Relaxed structures from a DFT study of interstitial H at the Si core of the basal 90° Shockley partial in SiC (P63mc)

They can include metastable forms and reference structures, such as a clean host or a free molecule. Learned potentials proposed many of the starting structures, and made any amorphous part.

The defect in the dipole's cell (C448HSi448, charge +1), relaxed in r2SCAN:
897
Lattice="19.5304 -20.1947 -1.4829 17.7455 20.1947 1.5496 0 0 12.3107" pbc="T T T"
C 7.011 -2.979 -0.084
Si 5.334 -2.254 -0.104
C 19.107 -17.967 -0.035
Si 20.908 -17.343 -0.036
C 15.695 -15.41 -0.015
C 20.986 -15.45 -0.011
Si 17.472 -14.791 -0.009
Si 22.779 -14.827 -0.004
C 17.502 -12.903 0.013
C 22.815 -12.922 0.022
Si 15.738 -12.271 0.014
Si 21.043 -12.285 0.02
Si 26.389 -12.317 0.046
C 10.428 -10.415 0.023
C 15.736 -10.394 0.033
C 21.052 -10.391 0.04
Si 13.963 -9.776 0.033
Si 19.272 -9.759 0.041
Si 24.617 -9.752 0.049
C 8.647 -7.951 0.005
Si 10.419 -7.355 0.037
C 31.81 -5.315 0.029
Si 6.934 -4.852 -0.033
Si 28.165 -4.601 0.029
C 33.735 -2.809 -0.005
C 28.145 -2.628 -0.007
Si 31.975 -2.169 -0.024
C 26.398 -10.398 0.052
C 13.94 -7.899 0.051
C 19.249 -7.863 0.061
C 24.612 -7.834 0.065
C 29.971 -7.826 0.052
Si 15.695 -7.257 0.061
Si 21.02 -7.231 0.066
Si 26.393 -7.187 0.066
C 10.411 -5.507 0.062
C 15.643 -5.374 0.086
C 20.966 -5.34 0.088
C 26.375 -5.265 0.079
Si 12.138 -4.818 0.085
Si 17.39 -4.727 0.091
Si 22.733 -4.695 0.095
C 12.083 -2.933 0.133
C 17.276 -2.835 0.115
C 22.618 -2.801 0.124
Si 15.48 -2.218 0.125
Si 20.788 -2.188 0.119
Si 26.206 -2.085 0.126
C 20.577 -0.304 0.139
Si 18.768 0.323 0.129
Si 10.32 -2.407 0.157
C 15.255 -0.333 0.153
Si 13.427 0.279 0.199
Si 24.042 0.37 0.193
C 25.844 -0.224 0.291
C 9.897 -0.573 0.453
H 30.425 -0.758 0.826
C 8.309 -0.558 1.101
C 29.54 -0.256 1.235
C 4.436 -2.876 1.447
Si 7.89 -2.391 1.442
Si 2.714 -2.214 1.45
C 2.932 -0.318 1.411
Si 4.762 0.293 1.364
C 4.94 2.184 1.429
Si 6.78 2.767 1.438
Si 18.256 -17.326 1.507
C 23.658 -15.471 1.531
C 18.332 -15.437 1.527
Si 14.838 -14.766 1.53
Si 20.115 -14.809 1.532
C 14.858 -12.889 1.55
Si 7.766 -7.35 1.538
C 7.779 -5.494 1.521
C 30.968 -2.755 1.535
Si 29.116 -2.16 1.529
Si 34.673 -2.184 1.528
C 34.882 -0.288 1.491
Si 36.693 0.336 1.5
Si 31.548 0.499 1.468
C 31.598 2.326 1.503
Si 33.39 2.911 1.512
Si 28.168 3.02 1.52
C 6.821 4.676 1.494
C 28.183 4.864 1.54
Si 29.949 5.457 1.538
Si 10.429 10.434 1.544
C 15.799 12.311 1.53
C 21.099 12.283 1.533
Si 17.585 12.931 1.527
Si 22.871 12.887 1.535
Si 12.241 12.97 1.529
C 17.643 14.825 1.505
C 22.908 14.763 1.511
Si 14.1 15.48 1.504
Si 19.436 15.452 1.5
C 19.553 17.35 1.469
Si 17.812 17.996 1.47
C 20.152 -12.912 1.555
C 25.489 -12.946 1.577
Si 13.092 -12.267 1.551
Si 18.386 -12.279 1.556
Si 23.713 -12.296 1.567
C 13.088 -10.404 1.568
C 18.388 -10.392 1.575
C 23.724 -10.391 1.584
Si 11.312 -9.804 1.565
Si 16.613 -9.762 1.576
Si 21.941 -9.756 1.583
Si 27.29 -9.752 1.594
C 11.301 -7.944 1.577
C 16.587 -7.874 1.596
C 21.926 -7.852 1.602
C 27.293 -7.822 1.601
Si 13.053 -7.296 1.592
Si 18.35 -7.242 1.603
Si 23.703 -7.214 1.607
Si 29.076 -7.181 1.59
C 13.018 -5.423 1.62
C 18.293 -5.355 1.625
C 23.661 -5.313 1.627
C 29.084 -5.24 1.578
Si 9.541 -4.917 1.602
Si 14.751 -4.751 1.629
Si 20.051 -4.714 1.631
Si 25.438 -4.653 1.63
Si 30.918 -4.671 1.565
C 10.511 2.085 1.649
C 21.251 2.229 1.645
C 26.438 2.384 1.636
Si 12.305 2.769 1.648
Si 17.701 2.837 1.64
Si 22.986 2.878 1.644
C 12.238 4.672 1.604
C 17.615 4.726 1.611
C 22.922 4.76 1.609
Si 8.628 5.286 1.561
Si 14.021 5.331 1.603
Si 19.379 5.365 1.607
Si 24.663 5.432 1.595
C 8.636 7.219 1.555
C 13.992 7.24 1.579
C 19.34 7.258 1.583
C 24.644 7.3 1.577
C 29.955 7.322 1.559
Si 12.204 7.862 1.57
Si 17.558 7.879 1.578
Si 22.868 7.895 1.578
Si 28.18 7.925 1.562
C 12.206 9.778 1.551
C 17.55 9.771 1.557
C 22.856 9.766 1.562
Si 15.776 10.407 1.551
Si 21.088 10.397 1.556
Si 26.397 10.382 1.565
C 9.557 -3.087 1.667
C 14.651 -2.859 1.662
C 19.932 -2.821 1.655
C 25.346 -2.75 1.668
Si 12.867 -2.259 1.682
Si 18.123 -2.201 1.656
Si 23.479 -2.16 1.668
C 17.92 -0.316 1.67
C 23.223 -0.28 1.72
Si 16.105 0.309 1.683
Si 21.417 0.338 1.681
C 15.939 2.202 1.65
C 12.577 -0.377 1.764
Si 10.705 0.185 1.892
Si 26.635 0.541 1.862
Si 7.494 0.207 2.747
Si 28.867 0.538 2.823
C 5.62 -0.36 2.874
C 19.106 -17.968 3.043
Si 20.907 -17.344 3.042
Si 6.934 -4.852 3.045
C 7.011 -2.979 2.993
Si 5.333 -2.254 2.973
C 32.239 -0.253 2.989
Si 2.078 0.322 2.958
Si 34.061 0.359 3.03
C 7.686 2.105 2.967
C 2.243 2.213 2.981
C 34.211 2.247 3.049
C 29.027 2.381 3.031
Si 4.059 2.826 2.976
Si 5.932 5.331 3.034
C 14.974 14.843 3.046
C 20.289 14.807 3.044
Si 22.071 15.422 3.041
Si 16.78 15.464 3.041
C 16.893 17.364 3.015
C 20.986 -15.45 3.067
C 15.692 -15.421 3.063
Si 17.467 -14.797 3.07
Si 22.779 -14.827 3.074
C 17.5 -12.905 3.09
C 22.815 -12.922 3.1
Si 15.738 -12.271 3.093
Si 21.043 -12.286 3.099
Si 26.389 -12.317 3.124
C 10.428 -10.415 3.101
C 15.736 -10.394 3.111
C 21.052 -10.391 3.118
C 26.398 -10.398 3.13
Si 13.963 -9.776 3.111
Si 19.272 -9.759 3.119
Si 24.617 -9.752 3.127
C 8.647 -7.951 3.083
C 13.94 -7.899 3.129
C 19.249 -7.863 3.138
C 24.612 -7.834 3.143
C 29.971 -7.827 3.13
Si 10.419 -7.355 3.115
Si 15.695 -7.257 3.138
Si 21.02 -7.232 3.144
Si 26.394 -7.187 3.145
C 10.411 -5.507 3.139
C 31.809 -5.316 3.105
Si 28.167 -4.604 3.125
C 33.727 -2.806 3.068
C 28.144 -2.626 3.102
Si 31.958 -2.155 3.057
Si 9.546 2.692 3.139
Si 30.774 2.967 3.062
C 9.529 4.626 3.119
C 14.936 4.71 3.149
C 25.548 4.83 3.133
C 30.815 4.827 3.074
Si 11.321 5.295 3.133
Si 16.71 5.353 3.145
Si 22.03 5.382 3.144
Si 27.301 5.467 3.089
C 11.311 7.22 3.111
C 16.671 7.252 3.12
C 21.996 7.267 3.121
C 27.296 7.325 3.099
Si 9.531 7.863 3.095
Si 14.885 7.872 3.115
Si 20.219 7.884 3.118
Si 25.52 7.914 3.111
C 9.536 9.787 3.083
C 14.882 9.773 3.093
C 20.207 9.767 3.098
C 25.511 9.773 3.105
Si 13.105 10.414 3.087
Si 18.438 10.403 3.092
Si 23.737 10.386 3.098
C 13.126 12.329 3.07
C 18.457 12.3 3.07
C 23.739 12.259 3.079
Si 14.92 12.943 3.066
Si 20.234 12.918 3.068
C 15.643 -5.374 3.163
C 20.966 -5.34 3.166
C 26.375 -5.265 3.159
Si 12.138 -4.818 3.163
Si 17.39 -4.727 3.169
Si 22.733 -4.696 3.173
C 12.083 -2.933 3.211
C 17.276 -2.835 3.193
C 22.617 -2.801 3.202
Si 10.32 -2.407 3.234
Si 15.48 -2.218 3.203
Si 20.788 -2.188 3.197
Si 26.209 -2.083 3.213
C 15.255 -0.333 3.23
C 20.577 -0.304 3.215
Si 18.768 0.323 3.207
C 13.246 2.171 3.199
C 18.606 2.215 3.183
C 23.871 2.26 3.188
Si 15.02 2.818 3.184
Si 20.356 2.852 3.179
Si 25.572 2.97 3.173
C 20.276 4.737 3.15
Si 13.427 0.279 3.276
Si 24.054 0.372 3.268
C 25.868 -0.218 3.368
C 9.897 -0.573 3.53
C 8.309 -0.558 4.178
C 29.634 -0.206 4.377
Si 4.761 0.293 4.442
C 4.436 -2.876 4.525
Si 7.89 -2.391 4.519
Si 2.714 -2.214 4.527
C 2.932 -0.318 4.489
Si 31.419 0.395 4.522
C 4.94 2.183 4.506
Si 6.78 2.767 4.515
C 19.554 17.349 4.546
Si 17.813 17.996 4.548
C 18.008 19.893 4.521
Si 18.251 -17.329 4.585
C 23.658 -15.472 4.608
C 18.33 -15.44 4.604
Si 14.836 -14.771 4.607
Si 20.114 -14.81 4.609
C 14.858 -12.892 4.627
C 20.152 -12.912 4.632
Si 13.092 -12.267 4.629
Si 18.385 -12.28 4.634
Si 23.713 -12.296 4.645
C 13.088 -10.404 4.645
Si 11.312 -9.804 4.643
Si 7.766 -7.35 4.615
C 7.779 -5.494 4.598
Si 30.923 -4.667 4.643
C 30.997 -2.76 4.609
Si 34.669 -2.186 4.604
Si 29.207 -2.065 4.588
C 34.882 -0.29 4.57
Si 36.691 0.336 4.579
C 31.592 2.279 4.58
Si 33.369 2.89 4.594
Si 28.17 3.017 4.602
C 6.821 4.676 4.572
C 28.183 4.863 4.613
Si 8.628 5.286 4.639
Si 29.949 5.458 4.619
C 8.636 7.218 4.633
C 29.954 7.323 4.637
Si 12.204 7.862 4.648
Si 28.179 7.924 4.639
C 12.206 9.778 4.628
C 17.55 9.771 4.634
C 22.856 9.766 4.639
Si 10.429 10.434 4.622
Si 15.776 10.406 4.629
Si 21.089 10.397 4.633
Si 26.397 10.382 4.643
C 15.799 12.31 4.608
C 21.099 12.283 4.611
Si 17.585 12.931 4.605
Si 22.871 12.887 4.612
Si 12.241 12.97 4.606
C 17.643 14.825 4.583
C 22.908 14.763 4.588
Si 14.098 15.484 4.581
Si 19.436 15.451 4.578
C 25.489 -12.946 4.655
C 18.388 -10.393 4.653
C 23.724 -10.39 4.662
Si 16.613 -9.762 4.654
Si 21.941 -9.755 4.661
Si 27.29 -9.752 4.672
C 11.301 -7.944 4.654
C 16.587 -7.874 4.674
C 21.926 -7.851 4.68
C 27.294 -7.822 4.679
Si 13.053 -7.296 4.67
Si 18.35 -7.242 4.68
Si 23.703 -7.213 4.685
Si 29.078 -7.18 4.669
C 13.018 -5.423 4.697
C 18.293 -5.355 4.703
C 23.662 -5.312 4.705
C 29.091 -5.242 4.658
Si 9.541 -4.917 4.68
Si 14.751 -4.751 4.707
Si 20.051 -4.714 4.709
Si 25.438 -4.651 4.71
C 9.557 -3.087 4.744
C 14.651 -2.859 4.739
C 19.932 -2.821 4.733
C 25.345 -2.748 4.747
Si 18.123 -2.201 4.733
Si 23.48 -2.16 4.746
C 17.92 -0.316 4.747
C 10.511 2.085 4.726
C 15.939 2.202 4.728
C 21.251 2.229 4.722
C 26.436 2.387 4.713
Si 12.305 2.769 4.725
Si 17.701 2.837 4.717
Si 22.987 2.877 4.721
C 12.238 4.672 4.682
C 17.615 4.726 4.688
C 22.923 4.76 4.686
Si 14.021 5.331 4.681
Si 19.379 5.365 4.684
Si 24.663 5.432 4.671
C 13.992 7.24 4.656
C 19.34 7.258 4.66
C 24.644 7.3 4.654
Si 17.558 7.879 4.656
Si 22.869 7.895 4.656
Si 12.867 -2.26 4.759
C 12.577 -0.377 4.842
C 23.227 -0.28 4.792
Si 16.105 0.309 4.76
Si 21.419 0.338 4.756
Si 10.705 0.185 4.97
Si 26.625 0.544 4.961
Si 7.494 0.207 5.825
Si 28.833 0.547 5.881
C 5.62 -0.36 5.952
Si 2.076 0.322 6.036
C 7.686 2.105 6.045
C 19.105 -17.969 6.121
Si 20.905 -17.344 6.12
C 20.985 -15.451 6.144
C 15.691 -15.423 6.141
Si 17.466 -14.798 6.146
Si 6.934 -4.852 6.122
C 7.011 -2.979 6.071
C 33.734 -2.811 6.148
Si 5.333 -2.254 6.051
Si 31.969 -2.152 6.137
C 32.242 -0.263 6.061
Si 34.042 0.353 6.105
C 2.243 2.213 6.059
C 34.209 2.241 6.127
C 29.014 2.391 6.117
Si 4.059 2.826 6.054
Si 30.77 2.949 6.127
Si 5.932 5.331 6.112
C 13.125 12.329 6.148
C 18.457 12.3 6.147
Si 14.92 12.943 6.143
Si 20.234 12.918 6.146
C 14.973 14.843 6.122
C 20.288 14.807 6.122
Si 22.07 15.422 6.118
Si 16.779 15.465 6.118
C 16.892 17.364 6.091
Si 22.779 -14.827 6.151
C 17.5 -12.907 6.168
C 22.815 -12.922 6.178
Si 15.738 -12.272 6.169
Si 21.043 -12.286 6.176
Si 26.389 -12.317 6.201
C 10.428 -10.415 6.178
C 15.736 -10.395 6.188
C 21.052 -10.391 6.195
C 26.398 -10.398 6.207
Si 13.963 -9.776 6.188
Si 19.272 -9.759 6.196
Si 24.618 -9.75 6.205
C 8.647 -7.951 6.16
C 13.94 -7.899 6.207
C 19.249 -7.863 6.216
C 24.614 -7.832 6.22
C 29.972 -7.827 6.208
Si 10.419 -7.355 6.193
Si 15.695 -7.257 6.216
Si 21.02 -7.231 6.222
Si 26.397 -7.182 6.222
C 10.411 -5.507 6.217
C 15.643 -5.374 6.241
C 20.966 -5.339 6.243
C 26.381 -5.258 6.236
C 31.811 -5.317 6.184
Si 12.138 -4.818 6.24
Si 17.39 -4.727 6.246
Si 28.175 -4.583 6.194
C 28.168 -2.604 6.158
Si 9.546 2.692 6.217
Si 25.57 2.971 6.25
C 9.529 4.626 6.196
C 14.936 4.71 6.226
C 20.276 4.737 6.227
C 25.547 4.831 6.211
C 30.814 4.819 6.15
Si 11.321 5.295 6.211
Si 16.71 5.353 6.222
Si 22.03 5.382 6.221
Si 27.301 5.466 6.166
C 11.311 7.22 6.188
C 16.672 7.252 6.198
C 21.996 7.267 6.198
C 27.296 7.325 6.175
Si 9.531 7.863 6.173
Si 14.885 7.872 6.192
Si 20.219 7.884 6.196
Si 25.52 7.913 6.188
C 9.536 9.787 6.161
C 14.882 9.773 6.171
C 20.207 9.767 6.175
C 25.511 9.772 6.183
Si 13.105 10.414 6.165
Si 18.438 10.403 6.17
Si 23.737 10.386 6.176
C 23.739 12.259 6.156
Si 22.733 -4.695 6.25
C 12.083 -2.933 6.288
C 17.276 -2.835 6.27
C 22.617 -2.8 6.279
Si 10.32 -2.407 6.312
Si 15.48 -2.218 6.28
Si 20.789 -2.188 6.274
Si 26.22 -2.079 6.287
C 15.255 -0.333 6.308
C 20.578 -0.304 6.291
Si 18.769 0.323 6.283
Si 24.045 0.37 6.348
C 13.246 2.171 6.277
C 18.606 2.215 6.26
C 23.869 2.259 6.265
Si 15.02 2.818 6.261
Si 20.356 2.851 6.256
Si 13.427 0.279 6.354
C 25.843 -0.222 6.452
C 9.897 -0.573 6.608
C 8.309 -0.558 7.256
C 29.623 -0.198 7.451
Si 4.761 0.293 7.519
C 4.436 -2.876 7.602
Si 7.89 -2.391 7.597
Si 2.714 -2.214 7.605
C 2.931 -0.318 7.566
C 34.88 -0.29 7.646
Si 31.412 0.388 7.584
C 4.94 2.183 7.584
Si 6.78 2.767 7.593
C 6.821 4.676 7.649
C 19.553 17.349 7.623
Si 17.811 17.995 7.625
C 18.007 19.892 7.599
Si 18.25 -17.33 7.661
C 23.658 -15.472 7.686
C 18.33 -15.44 7.682
Si 14.835 -14.772 7.682
Si 20.113 -14.81 7.686
C 14.857 -12.892 7.705
C 20.152 -12.912 7.71
C 25.489 -12.946 7.732
Si 13.092 -12.268 7.705
Si 18.385 -12.28 7.711
Si 23.713 -12.296 7.722
C 13.088 -10.404 7.723
C 18.388 -10.393 7.73
C 23.725 -10.39 7.739
Si 11.312 -9.805 7.72
Si 16.613 -9.762 7.731
Si 21.942 -9.755 7.738
Si 27.291 -9.75 7.75
C 11.301 -7.944 7.732
Si 7.766 -7.35 7.693
Si 13.053 -7.296 7.748
Si 29.078 -7.176 7.745
C 7.779 -5.495 7.676
C 29.091 -5.237 7.733
Si 30.923 -4.663 7.72
C 30.998 -2.759 7.687
Si 34.671 -2.185 7.68
Si 29.208 -2.055 7.656
Si 36.687 0.335 7.656
C 31.589 2.275 7.655
Si 33.364 2.886 7.668
Si 28.166 3.022 7.678
C 28.18 4.867 7.694
Si 8.628 5.286 7.716
Si 24.662 5.433 7.748
Si 29.949 5.455 7.694
C 8.636 7.219 7.711
C 13.992 7.24 7.734
C 19.34 7.258 7.738
C 24.644 7.301 7.731
C 29.955 7.321 7.714
Si 12.205 7.862 7.725
Si 17.559 7.879 7.734
Si 22.868 7.895 7.733
Si 28.18 7.923 7.716
C 12.207 9.778 7.706
C 17.55 9.771 7.712
C 22.856 9.766 7.717
Si 10.43 10.434 7.7
Si 15.776 10.407 7.706
Si 21.088 10.397 7.711
Si 26.397 10.381 7.72
C 15.799 12.311 7.685
C 21.099 12.283 7.689
Si 17.584 12.931 7.682
Si 22.871 12.887 7.69
Si 12.241 12.971 7.685
C 17.643 14.825 7.66
C 22.908 14.763 7.666
Si 14.099 15.483 7.659
Si 19.435 15.451 7.655
C 16.587 -7.874 7.752
C 21.926 -7.851 7.757
C 27.295 -7.82 7.757
Si 18.35 -7.242 7.758
Si 23.704 -7.212 7.762
C 13.018 -5.423 7.775
C 18.293 -5.355 7.781
C 23.663 -5.311 7.782
Si 9.541 -4.917 7.757
Si 14.751 -4.751 7.785
Si 20.05 -4.714 7.786
Si 25.441 -4.649 7.785
C 9.557 -3.087 7.822
C 14.651 -2.859 7.817
C 19.932 -2.821 7.81
C 25.349 -2.748 7.821
Si 12.867 -2.259 7.837
Si 18.123 -2.201 7.811
Si 23.481 -2.159 7.822
C 17.921 -0.316 7.824
Si 16.106 0.309 7.838
Si 21.415 0.338 7.835
C 10.511 2.085 7.804
C 15.939 2.202 7.805
C 21.249 2.229 7.8
C 26.432 2.388 7.79
Si 12.305 2.769 7.803
Si 17.701 2.837 7.795
Si 22.985 2.878 7.798
C 12.238 4.672 7.76
C 17.615 4.726 7.766
C 22.922 4.76 7.764
Si 14.021 5.331 7.759
Si 19.379 5.365 7.762
C 12.577 -0.377 7.92
C 23.217 -0.28 7.871
Si 10.705 0.185 8.048
Si 26.619 0.544 8.032
Si 7.494 0.207 8.902
Si 28.83 0.547 8.949
C 5.62 -0.36 9.03
C 7.011 -2.979 9.149
Si 5.333 -2.254 9.129
C 32.236 -0.262 9.14
Si 2.076 0.322 9.114
C 7.686 2.105 9.123
C 2.243 2.213 9.136
Si 4.059 2.826 9.131
C 19.106 -17.968 9.197
Si 20.906 -17.344 9.197
C 20.985 -15.451 9.221
C 15.691 -15.421 9.218
Si 17.467 -14.797 9.223
Si 22.779 -14.827 9.228
C 17.5 -12.906 9.246
Si 15.738 -12.272 9.246
C 8.647 -7.951 9.238
Si 6.934 -4.852 9.2
C 33.734 -2.81 9.226
C 28.166 -2.605 9.234
Si 31.969 -2.151 9.21
Si 34.038 0.353 9.177
C 34.207 2.241 9.204
C 29.01 2.392 9.195
Si 30.768 2.949 9.197
C 30.813 4.818 9.227
Si 5.932 5.331 9.189
Si 27.299 5.469 9.243
C 9.536 9.787 9.239
C 14.882 9.773 9.249
Si 13.105 10.415 9.242
Si 18.438 10.403 9.247
C 13.126 12.329 9.226
C 18.457 12.3 9.225
C 23.739 12.259 9.234
Si 14.92 12.943 9.221
Si 20.234 12.918 9.223
C 14.974 14.842 9.201
C 20.288 14.808 9.199
Si 22.07 15.422 9.196
Si 16.779 15.465 9.196
C 16.894 17.364 9.169
C 22.815 -12.922 9.255
Si 21.043 -12.286 9.253
Si 26.389 -12.317 9.279
C 10.428 -10.415 9.256
C 15.736 -10.395 9.266
C 21.052 -10.391 9.273
C 26.398 -10.398 9.285
Si 13.963 -9.776 9.266
Si 19.272 -9.759 9.273
Si 24.618 -9.75 9.282
C 13.94 -7.899 9.285
C 19.249 -7.863 9.293
C 24.614 -7.832 9.298
C 29.972 -7.827 9.284
Si 10.419 -7.355 9.27
Si 15.695 -7.257 9.293
Si 21.02 -7.231 9.299
Si 26.396 -7.182 9.299
C 10.411 -5.507 9.295
C 15.643 -5.374 9.319
C 20.966 -5.339 9.32
C 26.38 -5.258 9.313
C 31.811 -5.317 9.261
Si 12.138 -4.818 9.318
Si 17.39 -4.727 9.324
Si 22.733 -4.695 9.327
Si 28.175 -4.583 9.268
C 17.276 -2.834 9.348
C 18.606 2.215 9.338
C 23.866 2.26 9.343
Si 9.546 2.692 9.295
Si 15.02 2.818 9.339
Si 20.356 2.852 9.334
Si 25.565 2.974 9.324
C 9.529 4.626 9.274
C 14.936 4.71 9.304
C 20.277 4.737 9.305
C 25.546 4.833 9.288
Si 11.321 5.295 9.289
Si 16.71 5.353 9.3
Si 22.03 5.382 9.299
C 11.311 7.22 9.266
C 16.672 7.252 9.276
C 21.997 7.267 9.276
C 27.295 7.327 9.254
Si 9.531 7.863 9.25
Si 14.885 7.872 9.27
Si 20.219 7.883 9.273
Si 25.519 7.914 9.266
C 20.207 9.767 9.253
C 25.511 9.773 9.26
Si 23.737 10.386 9.253
C 12.083 -2.933 9.366
C 22.617 -2.8 9.356
Si 10.32 -2.407 9.39
Si 15.48 -2.218 9.358
Si 20.788 -2.187 9.351
Si 26.217 -2.08 9.362
C 15.255 -0.333 9.386
C 20.576 -0.304 9.37
Si 13.427 0.279 9.432
Si 18.768 0.323 9.362
Si 24.038 0.37 9.422
C 13.246 2.171 9.355
C 25.833 -0.223 9.523
C 9.897 -0.573 9.686
C 8.309 -0.558 10.334
C 29.621 -0.2 10.528
C 2.932 -0.318 10.643
Si 4.761 0.293 10.597
Si 18.255 -17.326 10.738
C 4.436 -2.876 10.68
Si 7.89 -2.391 10.674
Si 2.714 -2.214 10.683
Si 29.203 -2.062 10.729
C 34.878 -0.29 10.722
Si 36.689 0.336 10.733
Si 31.408 0.397 10.655
C 4.94 2.183 10.661
C 31.588 2.279 10.731
Si 6.78 2.767 10.67
Si 33.366 2.889 10.742
Si 28.161 3.028 10.749
C 6.821 4.676 10.727
C 17.643 14.825 10.738
C 22.908 14.764 10.744
Si 14.099 15.483 10.736
Si 19.436 15.451 10.733
C 19.553 17.349 10.702
Si 17.812 17.995 10.702
C 18.006 19.892 10.677
C 23.658 -15.471 10.763
C 18.331 -15.438 10.759
Si 14.836 -14.768 10.758
Si 20.115 -14.809 10.764
C 14.857 -12.89 10.782
C 20.152 -12.912 10.788
C 25.489 -12.946 10.81
Si 13.092 -12.267 10.783
Si 18.385 -12.279 10.788
Si 23.713 -12.296 10.8
C 13.088 -10.404 10.801
C 18.388 -10.392 10.808
C 23.724 -10.39 10.816
Si 11.312 -9.804 10.798
Si 16.613 -9.762 10.809
Si 21.941 -9.755 10.816
Si 27.29 -9.751 10.827
C 11.301 -7.944 10.81
C 16.587 -7.874 10.829
C 21.926 -7.851 10.835
C 27.294 -7.821 10.834
Si 7.766 -7.35 10.771
Si 13.053 -7.296 10.825
Si 18.35 -7.242 10.835
Si 23.703 -7.213 10.84
Si 29.078 -7.179 10.821
C 7.779 -5.494 10.754
C 29.09 -5.241 10.808
Si 9.541 -4.917 10.835
Si 30.922 -4.666 10.796
C 30.998 -2.758 10.765
Si 34.672 -2.186 10.755
C 12.238 4.672 10.837
C 17.615 4.726 10.844
C 22.922 4.76 10.842
C 28.18 4.87 10.772
Si 8.628 5.286 10.794
Si 14.021 5.331 10.836
Si 19.379 5.365 10.84
Si 24.663 5.432 10.827
Si 29.948 5.458 10.768
C 8.636 7.219 10.788
C 13.992 7.24 10.812
C 19.34 7.258 10.816
C 24.644 7.3 10.81
C 29.954 7.323 10.791
Si 12.205 7.863 10.803
Si 17.559 7.879 10.811
Si 22.868 7.895 10.811
Si 28.179 7.924 10.795
C 12.206 9.778 10.784
C 17.55 9.771 10.79
C 22.856 9.766 10.795
Si 10.429 10.434 10.777
Si 15.776 10.407 10.784
Si 21.088 10.397 10.789
Si 26.396 10.381 10.798
C 15.799 12.31 10.763
C 21.099 12.283 10.766
Si 17.585 12.931 10.76
Si 22.871 12.887 10.768
Si 12.241 12.971 10.762
C 13.018 -5.423 10.853
C 18.293 -5.355 10.858
C 23.661 -5.313 10.86
Si 14.751 -4.751 10.862
Si 20.051 -4.714 10.864
Si 25.438 -4.652 10.861
C 9.557 -3.087 10.9
C 14.651 -2.859 10.895
C 19.932 -2.821 10.888
C 25.343 -2.75 10.897
Si 12.867 -2.259 10.915
Si 18.123 -2.201 10.889
Si 23.478 -2.159 10.899
C 17.92 -0.316 10.903
Si 16.105 0.309 10.915
Si 21.415 0.339 10.914
C 10.511 2.085 10.882
C 15.939 2.202 10.883
C 21.25 2.229 10.878
C 26.427 2.393 10.866
Si 12.305 2.769 10.881
Si 17.701 2.837 10.873
Si 22.985 2.878 10.876
C 12.577 -0.377 10.997
C 23.218 -0.28 10.951
Si 10.706 0.186 11.125
Si 26.593 0.548 11.093
Si 7.494 0.207 11.98
Si 28.781 0.567 11.975
C 5.62 -0.36 12.107
C 32.228 -0.244 12.232
Si 2.077 0.322 12.191
C 7.686 2.105 12.2
C 2.243 2.213 12.214
Si 4.059 2.826 12.208
C 16.894 17.364 12.248
Si 34.056 0.359 12.255
C 34.21 2.247 12.282
C 29.009 2.39 12.27
Si 30.764 2.959 12.263
C 30.812 4.822 12.304
Si 5.932 5.331 12.267
Si 27.3 5.468 12.323
C 11.311 7.22 12.344
C 27.296 7.326 12.333
Si 9.531 7.863 12.328
Si 14.885 7.872 12.348
Si 25.519 7.914 12.345
C 9.536 9.787 12.316
C 14.882 9.773 12.326
C 20.207 9.767 12.331
C 25.511 9.773 12.338
Si 13.105 10.415 12.32
Si 18.438 10.403 12.325
Si 23.737 10.386 12.331
C 13.125 12.329 12.304
C 18.457 12.3 12.303
C 23.739 12.259 12.312
Si 14.92 12.943 12.299
Si 20.234 12.918 12.301
C 14.974 14.842 12.279
C 20.288 14.807 12.277
Si 22.07 15.422 12.274
Si 16.779 15.464 12.273
C 13.246 2.171 12.432
C 18.606 2.215 12.416
C 23.869 2.259 12.423
Si 9.546 2.692 12.372
Si 15.02 2.818 12.417
Si 20.356 2.852 12.412
Si 25.569 2.972 12.406
C 9.529 4.626 12.351
C 14.936 4.71 12.382
C 20.276 4.737 12.383
C 25.547 4.831 12.368
Si 11.321 5.295 12.366
Si 16.71 5.353 12.378
Si 22.03 5.382 12.377
C 16.672 7.252 12.353
C 21.996 7.267 12.354
Si 20.219 7.884 12.351
C 18.007 19.892 13.754
